Relaxed structures from a DFT study of the asymmetric 76° grain boundary (-1 -5 2)/(-1 1 0) in C49 ZrSi2

They can include metastable forms and reference structures, such as a clean host or a free molecule. Learned potentials proposed many of the starting structures, and made any amorphous part.

A form of the boundary (176 Si and 88 Zr atoms), relaxed in r2SCAN:
264
Lattice="8.4904 0 0.0091 0.3058 16.5042 0.0022 4.0023 7.2544 32.0093" pbc="T T T"
Zr 6.308 16.094 0.015
Zr 6.161 7.84 0.05
Si 8.322 1.239 0.352
Si 4.975 2.061 0.38
Si 8.454 9.485 0.373
Si 5.096 10.308 0.362
Si 2.845 2.876 1.072
Si 7.977 3.697 1.089
Si 2.976 11.133 1.065
Si 8.119 11.963 1.068
Zr 1.787 5.36 1.398
Zr 1.928 13.612 1.406
Zr 5.312 4.544 1.463
Zr 5.428 12.77 1.454
Si 7.617 6.186 1.813
Si 4.249 7.012 1.823
Si 7.76 14.427 1.783
Si 4.416 15.253 1.814
Si 2.114 7.827 2.501
Si 7.28 8.654 2.525
Si 7.426 16.897 2.476
Si 2.343 16.077 2.594
Zr 0.921 2.037 2.841
Zr 1.08 10.326 2.833
Zr 4.612 9.484 2.906
Zr 4.437 1.222 2.954
Si 6.744 2.893 3.231
Si 3.423 3.715 3.217
Si 6.925 11.141 3.192
Si 3.517 11.967 3.247
Si 6.435 5.361 3.945
Si 6.522 13.54 3.9
Si 1.315 4.518 3.954
Si 1.515 12.847 4.076
Zr 8.72 6.979 4.311
Zr 8.819 15.271 4.281
Zr 3.777 6.16 4.381
Zr 3.881 14.412 4.395
Si 6.191 16.074 4.494
Si 6.043 7.788 4.721
Si 2.701 8.644 4.665
Si 2.735 16.926 4.83
Si 8.126 1.225 5.182
Si 9.094 9.472 5.42
Si 5.751 10.328 5.386
Si 5.621 1.865 5.594
Zr 8.009 11.994 5.62
Zr 2.958 2.946 5.698
Zr 7.888 3.761 5.66
Zr 2.95 11.072 5.739
Si 1.855 5.385 6.149
Si 5.319 12.675 6.114
Si 5.256 4.449 6.238
Si 6.925 14.757 6.338
Si 2.616 15.28 6.73
Si 4.889 6.916 6.856
Si 8.223 6.084 7.009
Si 9.338 2.017 7.108
Zr 7.213 8.527 7.14
Si 1.802 13.002 7.106
Si 8.865 16.154 7.139
Zr 2.194 7.92 7.194
Si 4.486 9.533 7.273
Si 9.233 10.416 7.689
Si 6.033 16.879 7.85
Si 3.988 3.603 8.149
Si 7.854 13.446 8.072
Zr 4.982 14.337 8.343
Zr 6.498 11.149 8.436
Zr 3.309 17.51 8.486
Zr 1.333 4.296 8.562
Zr 6.325 4.862 8.939
Si 8.841 7.546 9.08
Zr 3.025 11.236 9.171
Zr 1.426 14.623 9.288
Zr 8.267 17.843 9.284
Zr 4.699 7.96 9.373
Si 5.612 18.666 9.62
Si 3.619 5.45 9.712
Si 8.881 12.019 9.791
Si 7.191 15.343 9.767
Si 2.198 8.748 9.938
Si 7.163 9.069 10.116
Si 5.452 12.514 10.392
Si 3.872 15.757 10.419
Si 1.899 2.547 10.47
Si 8.679 5.772 10.543
Si 8.131 3.511 10.76
Si 6.51 6.814 10.847
Si 5.028 10.203 10.789
Si 3.319 13.456 10.777
Si 1.723 16.777 10.82
Si 4.857 4.025 11.451
Si 1.591 10.584 11.493
Si 8.432 13.867 11.531
Si 6.803 17.156 11.531
Si 3.221 7.263 11.59
Zr 8.998 8.039 12.041
Zr 7.383 11.291 12.001
Zr 4.144 17.939 12.026
Zr 2.172 4.714 12.067
Zr 5.739 14.62 12.059
Zr 7.12 5.064 12.816
Zr 5.477 8.361 12.816
Zr 3.848 11.677 12.788
Zr 2.216 14.97 12.796
Zr 9.054 18.271 12.799
Si 4.445 5.789 13.337
Si 2.804 9.121 13.333
Si 9.64 12.416 13.318
Si 8.016 15.712 13.316
Si 6.376 19.02 13.314
Si 9.545 6.24 14.031
Si 7.902 9.539 14.008
Si 6.285 12.827 14.01
Si 4.642 16.144 14.02
Si 3.013 19.438 14.019
Si 9.039 3.935 14.398
Si 7.391 7.241 14.407
Si 5.753 10.544 14.398
Si 4.126 13.841 14.39
Si 2.488 17.144 14.389
Si 5.651 4.358 15.104
Si 4.018 7.672 15.111
Si 2.381 10.966 15.102
Si 9.237 14.264 15.099
Si 7.598 17.562 15.098
Zr 2.968 5.109 15.63
Zr 9.817 8.414 15.623
Zr 8.188 11.705 15.623
Zr 6.552 15.009 15.623
Zr 4.916 18.312 15.618
Zr 7.916 5.45 16.386
Zr 6.281 8.753 16.381
Zr 4.645 12.057 16.381
Zr 3.016 15.348 16.382
Zr 9.865 18.653 16.374
Si 5.234 6.201 16.906
Si 3.596 9.498 16.905
Si 10.451 12.797 16.902
Si 8.815 16.09 16.893
Si 7.182 19.404 16.9
Si 10.344 6.618 17.615
Si 8.707 9.921 17.614
Si 7.08 13.218 17.606
Si 5.441 16.522 17.597
Si 3.794 19.827 17.606
Si 9.82 4.324 17.986
Si 8.191 7.618 17.984
Si 6.548 10.935 17.994
Si 4.93 14.223 17.996
Si 3.288 17.522 17.973
Si 6.457 4.742 18.691
Si 4.817 8.05 18.688
Si 3.193 11.346 18.686
Si 10.029 14.641 18.671
Si 8.388 17.973 18.667
Zr 3.778 5.491 19.205
Zr 10.617 8.792 19.208
Zr 8.984 12.086 19.216
Zr 7.356 15.402 19.189
Zr 5.712 18.698 19.188
Zr 7.094 9.142 19.945
Zr 10.661 19.048 19.937
Zr 8.689 5.823 19.978
Zr 5.45 12.471 20.003
Zr 3.834 15.723 19.963
Si 9.612 16.5 20.414
Si 6.029 6.606 20.473
Si 4.401 9.895 20.473
Si 2.752 13.178 20.502
Si 7.975 19.737 20.553
Si 11.11 6.985 21.184
Si 9.513 10.306 21.228
Si 7.805 13.559 21.215
Si 6.322 16.949 21.157
Si 4.701 20.252 21.244
Si 4.154 17.99 21.461
Si 10.934 21.215 21.535
Si 8.96 8.006 21.585
Si 7.381 11.248 21.612
Si 5.67 14.693 21.888
Si 10.634 15.015 22.066
Si 5.642 8.419 22.237
Si 3.952 11.743 22.213
Si 9.213 18.312 22.292
Si 7.22 5.096 22.384
Zr 8.134 15.802 22.631
Zr 4.566 5.919 22.72
Zr 2.916 9.14 22.707
Zr 9.807 12.526 22.833
Si 3.991 16.216 22.924
Zr 6.507 18.9 23.065
Zr 11.5 19.466 23.442
Zr 9.524 6.252 23.518
Zr 6.335 12.613 23.568
Zr 7.85 9.425 23.661
Si 4.978 10.316 23.932
Si 8.845 20.159 23.855
Si 6.8 6.883 24.154
Si 3.6 13.347 24.315
Si 8.346 14.229 24.732
Zr 10.639 15.843 24.81
Si 3.968 7.608 24.865
Si 11.031 10.76 24.898
Zr 5.619 15.235 24.864
Si 3.494 21.745 24.896
Si 4.609 17.678 24.995
Si 7.944 16.847 25.148
Si 10.216 8.482 25.274
Si 5.908 9.006 25.666
Si 7.576 19.313 25.767
Si 7.513 11.087 25.89
Si 10.978 18.377 25.855
Zr 9.883 12.69 26.265
Zr 4.944 20.001 26.344
Zr 9.874 20.816 26.306
Zr 4.823 11.768 26.384
Si 7.212 21.897 26.41
Si 7.081 13.434 26.618
Si 3.739 14.29 26.584
Si 4.707 22.538 26.823
Si 10.098 6.836 27.175
Si 10.132 15.118 27.339
Si 6.79 15.975 27.283
Si 6.641 7.688 27.51
Zr 8.952 9.351 27.609
Zr 9.056 17.603 27.623
Zr 4.014 8.491 27.723
Zr 4.113 16.784 27.693
Si 11.318 10.915 27.929
Si 6.31 10.222 28.104
Si 6.397 18.401 28.06
Si 11.518 19.244 28.05
Si 9.315 11.796 28.757
Si 5.907 12.621 28.812
Si 9.409 20.048 28.787
Si 6.088 20.87 28.774
Zr 8.221 14.278 29.098
Zr 8.395 22.541 29.05
Zr 11.753 13.436 29.171
Zr 11.911 21.725 29.164
Si 10.49 7.685 29.411
Si 5.407 6.865 29.528
Si 5.553 15.108 29.479
Si 10.719 15.936 29.503
Si 8.416 8.509 30.19
Si 5.072 9.335 30.221
Si 8.584 16.75 30.181
Si 5.216 17.576 30.191
Zr 7.405 10.992 30.55
Zr 7.52 19.218 30.541
Zr 10.905 10.15 30.599
Zr 11.046 18.403 30.606
Si 4.713 11.8 30.936
Si 9.856 12.629 30.939
Si 4.855 20.066 30.915
Si 9.988 20.886 30.932
Si 7.737 13.454 31.642
Si 4.379 14.277 31.632
Si 7.857 21.701 31.624
Si 4.511 22.523 31.652
Zr 6.525 7.669 31.989
Zr 6.672 15.922 31.954

A form of the boundary (176 Si and 88 Zr atoms), relaxed in r2SCAN:
264
Lattice="8.4904 0 -0.005 0.3058 16.5042 -0.0129 4.0936 7.3162 32.1017" pbc="T T T"
Zr 6.159 7.84 0.046
Zr 6.304 16.098 0.017
Si 8.322 1.243 0.337
Si 4.957 2.074 0.338
Si 8.453 9.479 0.379
Si 5.105 10.315 0.378
Si 2.822 2.888 1.037
Si 7.987 3.705 1.051
Si 2.987 11.127 1.086
Si 8.115 11.963 1.102
Zr 5.308 4.544 1.44
Zr 1.784 5.352 1.385
Zr 1.927 13.609 1.438
Zr 5.439 12.786 1.516
Si 7.613 6.184 1.802
Si 4.243 7.001 1.815
Si 7.747 14.431 1.804
Si 4.415 15.247 1.851
Si 7.415 16.927 2.436
Si 2.113 7.807 2.497
Si 7.271 8.656 2.533
Si 2.333 16.088 2.564
Zr 4.449 1.235 2.85
Zr 1.077 10.303 2.833
Zr 0.907 2.031 2.851
Zr 4.598 9.469 2.919
Si 6.745 2.905 3.158
Si 3.417 3.697 3.202
Si 6.912 11.125 3.211
Si 3.524 11.96 3.265
Si 6.439 5.375 3.915
Si 1.326 4.498 3.958
Si 1.511 12.824 4.086
Si 6.525 13.595 4.069
Zr 8.721 6.951 4.307
Zr 8.863 15.282 4.256
Zr 3.781 6.141 4.387
Zr 3.885 14.45 4.478
Si 6.231 16.091 4.546
Si 6.044 7.78 4.73
Si 2.695 8.615 4.661
Si 2.589 16.891 4.831
Si 5.642 2.049 5.282
Si 8.333 17.633 5.336
Si 9.094 9.425 5.426
Si 5.69 10.351 5.422
Zr 7.879 3.739 5.628
Zr 8.002 11.875 5.609
Zr 3.007 2.889 5.712
Zr 2.912 11.061 5.735
Si 1.868 5.358 6.159
Si 5.325 12.717 6.164
Si 5.264 4.45 6.265
Si 4.602 16.626 6.327
Si 9.348 13.985 6.61
Si 4.883 6.938 6.871
Si 8.237 6.063 7.014
Si 9.345 2.149 7.149
Si 9.56 16.304 7.09
Zr 2.201 7.914 7.211
Zr 7.226 8.522 7.157
Si 3.004 13.316 7.159
Si 4.472 9.53 7.306
Si 9.266 10.457 7.666
Si 7.659 13.517 8.149
Si 4.002 3.627 8.186
Si 6.092 16.81 8.201
Zr 6.491 11.135 8.47
Zr 1.356 4.347 8.619
Zr 5.023 14.302 8.568
Zr 3.257 17.583 8.581
Zr 6.345 4.857 8.994
Si 8.859 7.547 9.105
Zr 3.075 11.258 9.2
Zr 1.477 14.636 9.284
Zr 8.292 17.879 9.333
Zr 4.707 7.96 9.409
Si 8.891 12.062 9.733
Si 5.609 18.705 9.681
Si 3.64 5.461 9.764
Si 7.264 15.356 9.81
Si 2.209 8.755 9.965
Si 7.188 9.06 10.137
Si 1.897 2.576 10.544
Si 5.462 12.483 10.491
Si 3.867 15.783 10.479
Si 8.692 5.797 10.597
Si 8.14 3.531 10.817
Si 5.045 10.186 10.838
Si 6.522 6.831 10.893
Si 3.343 13.476 10.853
Si 1.715 16.783 10.887
Si 4.871 4.049 11.524
Si 10.1 10.602 11.524
Si 3.236 7.284 11.638
Si 8.476 13.87 11.58
Si 6.831 17.191 11.612
Zr 7.425 11.303 12.03
Zr 2.184 4.735 12.123
Zr 9.016 8.057 12.088
Zr 5.776 14.634 12.106
Zr 4.153 17.965 12.095
Zr 3.871 11.686 12.841
Zr 7.132 5.086 12.872
Zr 5.493 8.372 12.873
Zr 2.235 14.983 12.851
Zr 9.077 18.293 12.865
Si 4.456 5.811 13.389
Si 2.815 9.139 13.37
Si 9.664 12.427 13.358
Si 8.04 15.726 13.365
Si 6.396 19.038 13.364
Si 9.561 6.263 14.084
Si 7.922 9.557 14.054
Si 6.312 12.84 14.052
Si 4.664 16.155 14.071
Si 3.027 19.456 14.077
Si 5.774 10.561 14.448
Si 4.154 13.854 14.442
Si 2.511 17.159 14.447
Si 9.054 3.957 14.456
Si 7.41 7.261 14.461
Si 5.668 4.38 15.163
Si 4.034 7.693 15.166
Si 2.402 10.985 15.157
Si 9.259 14.277 15.156
Si 7.623 17.578 15.16
Zr 2.982 5.126 15.681
Zr 9.834 8.436 15.677
Zr 8.205 11.723 15.673
Zr 6.575 15.022 15.674
Zr 4.938 18.326 15.672
Zr 7.933 5.47 16.437
Zr 6.296 8.773 16.436
Zr 4.666 12.072 16.436
Zr 3.037 15.36 16.433
Zr 9.889 18.67 16.428
Si 5.248 6.218 16.95
Si 8.837 16.102 16.943
Si 7.203 19.416 16.947
Si 3.612 9.519 16.954
Si 10.469 12.811 16.953
Si 5.462 16.534 17.649
Si 10.36 6.636 17.662
Si 8.717 9.942 17.668
Si 7.098 13.235 17.662
Si 3.817 19.838 17.654
Si 9.844 4.34 18.033
Si 8.207 7.641 18.039
Si 3.31 17.533 18.025
Si 6.559 10.955 18.058
Si 4.949 14.238 18.056
Si 6.475 4.757 18.746
Si 4.831 8.069 18.745
Si 10.056 14.656 18.739
Si 8.416 17.985 18.721
Si 3.207 11.368 18.751
Zr 3.794 5.503 19.245
Zr 7.378 15.423 19.237
Zr 5.739 18.709 19.238
Zr 10.636 8.813 19.259
Zr 9 12.11 19.268
Zr 8.718 5.83 20.015
Zr 7.096 9.162 20.004
Zr 3.855 15.738 20.022
Zr 10.687 19.06 19.986
Zr 5.446 12.493 20.08
Si 6.04 6.604 20.498
Si 4.395 9.926 20.529
Si 9.635 16.512 20.472
Si 11.261 13.194 20.581
Si 8 19.746 20.585
Si 11.156 7.012 21.223
Si 6.349 16.965 21.217
Si 9.528 10.32 21.257
Si 7.826 13.609 21.272
Si 4.732 20.265 21.293
Si 4.179 17.999 21.513
Si 9.004 8.013 21.631
Si 7.409 11.313 21.619
Si 10.974 21.22 21.566
Si 5.683 14.735 21.972
Si 10.662 15.04 22.144
Si 5.607 8.439 22.3
Si 9.231 18.335 22.345
Si 3.981 11.734 22.377
Si 7.568 21.595 22.416
Zr 8.164 15.835 22.701
Zr 4.579 5.917 22.777
Zr 11.395 9.16 22.826
Zr 9.796 12.538 22.909
Si 4.012 16.249 23.005
Zr 6.526 18.939 23.116
Zr 9.615 6.212 23.529
Zr 7.848 9.494 23.542
Zr 11.515 19.448 23.491
Zr 6.38 12.661 23.639
Si 6.779 6.986 23.908
Si 8.869 20.169 23.924
Si 5.212 10.279 23.961
Si 3.606 13.339 24.444
Si 8.399 14.266 24.804
Zr 10.67 15.881 24.899
Si 3.311 7.491 25.02
Si 9.867 10.48 24.95
Zr 5.645 15.274 24.953
Si 3.526 21.646 24.961
Si 4.634 17.733 25.096
Si 7.988 16.858 25.238
Si 3.523 9.81 25.5
Si 8.269 7.17 25.783
Si 7.607 19.346 25.845
Si 7.547 11.079 25.946
Si 11.003 18.437 25.951
Zr 9.959 12.735 26.375
Zr 9.864 20.907 26.397
Zr 4.869 11.921 26.501
Zr 4.992 20.057 26.482
Si 7.181 13.445 26.688
Si 3.777 14.37 26.684
Si 4.538 6.163 26.773
Si 7.23 21.746 26.828
Si 10.283 6.905 27.278
Si 10.177 15.181 27.449
Si 6.827 16.016 27.38
Si 6.64 7.705 27.564
Zr 8.986 9.345 27.632
Zr 9.09 17.655 27.723
Zr 4.15 16.844 27.803
Zr 4.008 8.513 27.854
Si 6.346 10.2 28.041
Si 11.36 10.971 28.024
Si 6.433 18.42 28.194
Si 11.545 19.298 28.152
Si 9.347 11.836 28.844
Si 5.959 12.67 28.899
Si 9.454 20.099 28.908
Si 6.126 20.89 28.952
Zr 8.273 14.327 29.191
Zr 11.794 13.493 29.277
Zr 11.964 21.764 29.258
Zr 8.422 22.561 29.26
Si 10.538 7.707 29.546
Si 5.6 15.14 29.577
Si 10.758 15.988 29.612
Si 5.456 6.868 29.673
Si 8.456 8.548 30.259
Si 5.124 9.364 30.306
Si 8.628 16.794 30.295
Si 5.259 17.612 30.308
Zr 7.432 11.01 30.593
Zr 10.944 10.187 30.672
Zr 11.088 18.443 30.725
Zr 7.564 19.252 30.67
Si 4.756 11.833 31.008
Si 9.884 12.669 31.024
Si 4.884 20.091 31.058
Si 10.049 20.908 31.072
Si 7.766 13.481 31.732
Si 4.418 14.316 31.731
Si 7.914 21.722 31.771
Si 4.549 22.552 31.773
Zr 6.567 7.698 32.093
Zr 6.712 15.956 32.064

A form of the boundary (176 Si and 88 Zr atoms), relaxed in r2SCAN:
264
Lattice="8.4904 0 -0.0009 0.3058 16.5042 -0.0169 -4.0772 7.2132 32.0901" pbc="T T T"
Zr 6.161 7.844 0.036
Zr 6.315 16.094 0.045
Si 8.474 9.49 0.343
Si 5.132 10.336 0.34
Si 8.298 1.228 0.381
Si 4.927 2.056 0.364
Si 2.976 11.142 1.022
Si 8.157 11.963 1.035
Si 2.806 2.879 1.077
Si 7.949 3.702 1.097
Zr 1.745 5.36 1.446
Zr 1.942 13.617 1.39
Zr 5.26 4.52 1.487
Zr 5.487 12.798 1.457
Si 7.582 6.188 1.831
Si 4.251 6.998 1.829
Si 7.776 14.435 1.808
Si 4.41 15.256 1.825
Si 7.293 8.696 2.479
Si 2.278 16.07 2.519
Si 7.423 16.888 2.529
Si 2.167 7.83 2.589
Zr 0.917 2.056 2.847
Zr 4.59 9.5 2.825
Zr 1.106 10.299 2.807
Zr 4.434 1.221 2.909
Si 6.744 2.851 3.205
Si 6.956 11.141 3.192
Si 3.57 11.964 3.177
Si 3.333 3.703 3.258
Si 6.327 5.28 3.923
Si 6.625 13.612 3.937
Si 1.475 12.739 3.96
Si 1.297 4.588 4.062
Zr 0.4 15.201 4.311
Zr 3.668 6.191 4.397
Zr 3.951 14.392 4.388
Zr 0.098 7.051 4.451
Si 5.966 7.793 4.468
Si 6.213 16.024 4.715
Si 2.89 16.858 4.71
Si 2.298 8.708 4.801
Si 5.786 10.444 5.226
Si 5.575 2.001 5.404
Si 0.786 17.669 5.448
Zr -0.663 3.619 5.624
Zr 2.743 2.823 5.744
Zr 3.183 11.184 5.684
Zr -0.412 11.965 5.706
Si 5.17 4.403 6.142
Si 4.315 8.558 6.082
Si 2.039 13.608 6.157
Si 5.476 12.725 6.256
Si 6.737 6.294 6.371
Si 7.619 9.127 6.352
Si 1.015 5.47 6.518
Si 5.029 15.209 6.85
Si 1.242 7.871 7.024
Si 1.127 10.301 7.098
Zr 7.383 16.763 7.088
Si 0.042 14.338 7.153
Si 3.097 4.95 7.311
Zr 2.361 16.149 7.251
Si 4.672 17.775 7.316
Si 0.668 2.062 7.738
Si 6.078 8.489 8.146
Si -0.704 5.118 8.233
Si 4.291 11.832 8.169
Zr 3.292 9.248 8.539
Zr 6.481 2.791 8.561
Zr 5.155 5.976 8.587
Zr 1.669 12.488 8.576
Zr 6.665 13.048 9.003
Zr 3.063 2.908 9.235
Zr 1.517 6.286 9.296
Zr -0.177 9.634 9.327
Zr 4.976 16.167 9.406
Si 5.638 10.412 9.671
Si 0.436 3.684 9.813
Si 3.946 13.657 9.755
Si -1.152 7.094 9.855
Si 2.322 16.839 9.918
Si 0.692 14.239 10.279
Si -0.984 17.327 10.255
Si 5.465 4.163 10.536
Si 3.882 7.45 10.468
Si 2.224 10.772 10.523
Si 0.083 11.888 10.799
Si 7.016 15.073 10.782
Si 3.341 5.136 10.885
Si 1.736 8.472 10.858
Si 5.343 18.363 10.866
Si 5.188 12.26 11.512
Si 1.931 18.73 11.537
Si 0.015 5.56 11.598
Si 6.862 8.906 11.602
Si 3.536 15.499 11.622
Zr -1.061 3.002 12.079
Zr 5.805 6.339 12.098
Zr 4.181 9.651 12.061
Zr 2.481 12.94 12.098
Zr 0.831 16.232 12.121
Zr 2.257 6.686 12.847
Zr 0.608 10 12.838
Zr 5.831 16.555 12.846
Zr 3.879 3.366 12.86
Zr -1.032 13.298 12.851
Si 1.194 4.116 13.365
Si -0.425 7.437 13.359
Si 6.418 10.75 13.351
Si 4.773 14.005 13.363
Si 3.136 17.313 13.38
Si 6.318 4.531 14.062
Si 4.684 7.858 14.056
Si 3.049 11.162 14.05
Si 1.382 14.446 14.078
Si -0.255 17.744 14.076
Si 4.171 5.553 14.436
Si 2.53 8.867 14.43
Si 0.877 12.15 14.448
Si 6.088 18.744 14.447
Si -0.775 15.447 14.465
Si 0.788 5.973 15.148
Si -0.852 9.286 15.143
Si 5.996 12.577 15.141
Si 4.354 15.875 15.156
Si 2.717 19.169 15.156
Zr -1.895 6.724 15.664
Zr 4.955 10.025 15.657
Zr 3.304 13.32 15.674
Zr 1.661 16.616 15.681
Zr 0.037 19.92 15.673
Zr 4.678 3.764 16.424
Zr 3.054 7.068 16.416
Zr 1.412 10.365 16.423
Zr -0.239 13.66 16.44
Zr 6.611 16.961 16.433
Si 1.998 4.515 16.941
Si 0.362 7.809 16.941
Si 3.928 17.712 16.949
Si -1.28 11.107 16.956
Si 5.567 14.398 16.954
Si -1.373 4.94 17.65
Si 5.49 8.238 17.632
Si 3.838 11.535 17.649
Si 2.185 14.818 17.667
Si 0.544 18.131 17.661
Si 4.971 5.941 18.021
Si 3.334 9.239 18.019
Si 1.666 12.522 18.046
Si 0.032 15.826 18.041
Si -1.602 19.153 18.035
Si 1.58 6.371 18.717
Si -0.058 9.679 18.734
Si -1.703 12.935 18.746
Si 5.141 16.248 18.738
Si 3.521 19.569 18.732
Zr 5.747 10.387 19.246
Zr 0.836 20.319 19.237
Zr -1.116 7.129 19.251
Zr 4.108 13.685 19.259
Zr 2.458 16.999 19.25
Zr 3.884 7.452 19.976
Zr 2.234 10.744 19.999
Zr 0.534 14.033 20.036
Zr -1.09 17.346 19.999
Zr 5.776 20.683 20.018
Si 1.179 8.185 20.475
Si -2.147 14.778 20.495
Si 4.7 18.125 20.499
Si 2.784 4.955 20.56
Si -0.472 11.424 20.585
Si -0.627 5.322 21.231
Si 2.98 15.213 21.239
Si 1.375 18.548 21.212
Si -2.301 8.612 21.315
Si 4.633 11.796 21.298
Si 2.492 12.913 21.574
Si 0.833 16.235 21.629
Si -0.749 19.522 21.561
Si 5.7 6.358 21.842
Si 4.023 9.445 21.818
Si 2.394 6.845 22.179
Si 5.867 16.59 22.242
Si 0.77 10.028 22.342
Si 4.28 20.001 22.283
Si -0.922 13.273 22.426
Zr -0.26 7.518 22.691
Zr 4.893 14.051 22.77
Zr 3.199 17.398 22.801
Zr 1.652 20.776 22.862
Zr -1.949 10.636 23.094
Zr 3.047 11.197 23.521
Zr -0.439 17.708 23.51
Zr -1.765 20.894 23.536
Zr 1.423 14.437 23.558
Si 0.424 11.853 23.928
Si 5.42 18.567 23.864
Si -1.363 15.196 23.95
Si 4.048 21.623 24.359
Si 0.044 5.909 24.781
Zr 2.354 7.536 24.846
Si 1.619 18.735 24.786
Si 4.674 9.346 24.944
Zr -2.668 6.921 25.009
Si 3.589 13.383 24.999
Si 3.474 15.814 25.073
Si -0.313 8.476 25.247
Si 3.7 18.214 25.579
Si -2.903 14.557 25.745
Si -2.022 17.39 25.726
Si -0.761 10.96 25.841
Si 2.676 10.076 25.94
Si 0.4 15.126 26.015
Si -0.455 19.281 25.955
Zr 5.128 11.72 26.391
Zr 1.532 12.501 26.413
Zr 1.972 20.861 26.353
Zr 5.378 20.065 26.473
Si 3.929 6.016 26.649
Si -0.859 21.684 26.693
Si -1.071 13.241 26.871
Si 2.418 14.977 27.296
Si 1.825 6.826 27.387
Si -1.497 7.661 27.382
Si -1.251 15.892 27.629
Zr 4.618 16.634 27.646
Zr 0.765 9.292 27.709
Zr 1.048 17.493 27.7
Zr 4.316 8.483 27.786
Si 3.419 19.096 28.035
Si 3.241 10.946 28.137
Si -1.909 10.073 28.16
Si -1.612 18.405 28.174
Si 1.382 19.981 28.839
Si 1.146 11.721 28.92
Si -2.24 12.544 28.905
Si -2.029 20.833 28.892
Zr 3.798 21.629 29.25
Zr 0.281 22.464 29.188
Zr 3.609 13.385 29.29
Zr 0.126 14.185 29.272
Si 2.548 15.855 29.508
Si -2.708 6.797 29.568
Si 2.438 7.615 29.578
Si -2.578 14.989 29.618
Si 0.306 8.429 30.272
Si -3.061 9.25 30.289
Si 0.464 16.686 30.268
Si -2.867 17.496 30.266
Zr -0.772 10.886 30.64
Zr -0.544 19.165 30.61
Zr 2.773 10.068 30.707
Zr 2.97 18.325 30.651
Si -3.233 19.982 31
Si 1.909 20.806 31.02
Si -3.441 11.721 31.062
Si 1.74 12.543 31.075
Si -0.212 21.629 31.733
Si -3.583 22.456 31.716
Si -0.416 13.348 31.757
Si -3.759 14.195 31.754
Zr -1.6 7.591 32.052
Zr -1.446 15.84 32.061
